Relaxed structures: Co(0001) on MgWO4(010) (wolframite structure)

The metal film is strained to fit the substrate, and the learned potential PET-MAD placed it. DFT then relaxed the substrate's upper half and the film's two nearest planes, with the rest of the film rigid.

The substrate's slab alone (12 Mg, 48 O and 12 W atoms), relaxed in r2SCAN+rVV10:
72
Lattice="-4.8724 -4.6683 0 4.987 -9.3366 0 0 0 28.8663" pbc="T T F"
O -0.251 -10.532 5.5
O -2.027 -8.118 5.506
O 2.884 -8.118 5.506
O -0.289 -5.864 5.5
O -2.065 -3.45 5.506
O -0.328 -1.196 5.5
Mg 1.317 -9.325 6.029
Mg -3.631 -4.656 6.029
Mg 1.279 -4.656 6.029
W -1.121 -11.654 6.571
W -1.159 -6.986 6.571
W -1.197 -2.318 6.571
O 0.388 -12.694 7.076
O 2.275 -10.632 7.076
O 0.35 -8.025 7.076
O -2.674 -5.964 7.076
O 2.237 -5.964 7.076
O 0.312 -3.357 7.076
O -0.205 -10.649 8.261
O -2.093 -8.019 8.265
O 2.818 -8.019 8.265
O -0.244 -5.981 8.261
O -2.131 -3.351 8.265
O -0.282 -1.312 8.261
W 1.326 -11.674 8.715
W -3.622 -7.005 8.715
W 1.288 -7.005 8.715
Mg -1.151 -9.337 9.537
Mg 3.759 -9.337 9.537
Mg -1.189 -4.668 9.537
O 0.591 -12.871 9.819
O 2.055 -10.47 9.819
O 0.553 -8.203 9.819
O -2.893 -5.802 9.819
O 2.017 -5.802 9.819
O 0.514 -3.535 9.819
O -0.4 -10.47 11.195
O -1.903 -8.203 11.195
O 3.008 -8.203 11.195
O -0.438 -5.802 11.195
O -1.941 -3.535 11.195
O -0.476 -1.134 11.195
Mg 1.304 -9.337 11.476
Mg -3.645 -4.668 11.476
Mg 1.266 -4.668 11.476
W -1.171 -7.001 12.298
W 3.739 -7.001 12.298
W -1.209 -2.333 12.298
O 0.398 -12.692 12.75
O 2.248 -10.653 12.748
O 0.36 -8.023 12.75
O -2.701 -5.984 12.748
O 2.21 -5.984 12.748
O 0.322 -3.355 12.75
O -0.191 -10.645 13.936
O -2.118 -8.037 13.937
O 2.793 -8.037 13.937
O -0.229 -5.976 13.936
O -2.156 -3.369 13.937
O -0.267 -1.308 13.936
W 1.319 -11.679 14.442
W 1.28 -7.011 14.442
W 1.242 -2.343 14.442
Mg -1.157 -9.343 14.98
Mg 3.754 -9.343 14.98
Mg -1.195 -4.675 14.98
O 0.449 -12.803 15.508
O 2.187 -10.55 15.506
O 0.411 -8.135 15.508
O -2.762 -5.882 15.506
O 2.149 -5.882 15.506
O 0.373 -3.467 15.508

The strained film alone (52 Co atoms), relaxed in r2SCAN+rVV10:
52
Lattice="-4.8724 -4.6683 0 4.987 -9.3366 0 0 0 28.8663" pbc="T T F"
Co -0.744 -11.987 17.857
Co 1.513 -10.91 17.857
Co 3.771 -9.832 17.857
Co -0.387 -9.473 17.857
Co 1.87 -8.396 17.857
Co -2.288 -8.037 17.857
Co -0.03 -6.96 17.857
Co 2.228 -5.882 17.857
Co -1.93 -5.523 17.857
Co 0.327 -4.446 17.857
Co -3.831 -4.087 17.857
Co -1.573 -3.009 17.857
Co 0.684 -1.932 17.857
Co 0.701 -12.064 19.781
Co 2.959 -10.986 19.781
Co -1.199 -10.627 19.781
Co 1.058 -9.55 19.781
Co 3.316 -8.473 19.781
Co -0.842 -8.114 19.781
Co 1.416 -7.036 19.781
Co -2.742 -6.677 19.781
Co -0.485 -5.6 19.781
Co 1.773 -4.523 19.781
Co -2.385 -4.163 19.781
Co -0.128 -3.086 19.781
Co 0.23 -0.572 19.781
Co -0.743 -11.992 21.811
Co 1.514 -10.915 21.811
Co 3.772 -9.838 21.811
Co -0.386 -9.479 21.811
Co 1.872 -8.401 21.811
Co -2.286 -8.042 21.811
Co -0.029 -6.965 21.811
Co 2.229 -5.888 21.811
Co -1.929 -5.528 21.811
Co 0.328 -4.451 21.811
Co -3.83 -4.092 21.811
Co -1.572 -3.015 21.811
Co 0.685 -1.937 21.811
Co 0.643 -12.112 23.815
Co 2.9 -11.035 23.815
Co -1.258 -10.676 23.815
Co 1 -9.598 23.815
Co 3.258 -8.521 23.815
Co -0.901 -8.162 23.815
Co 1.357 -7.085 23.815
Co -2.801 -6.725 23.815
Co -0.543 -5.648 23.815
Co 1.714 -4.571 23.815
Co -2.444 -4.212 23.815
Co -0.186 -3.134 23.815
Co 0.171 -0.621 23.815
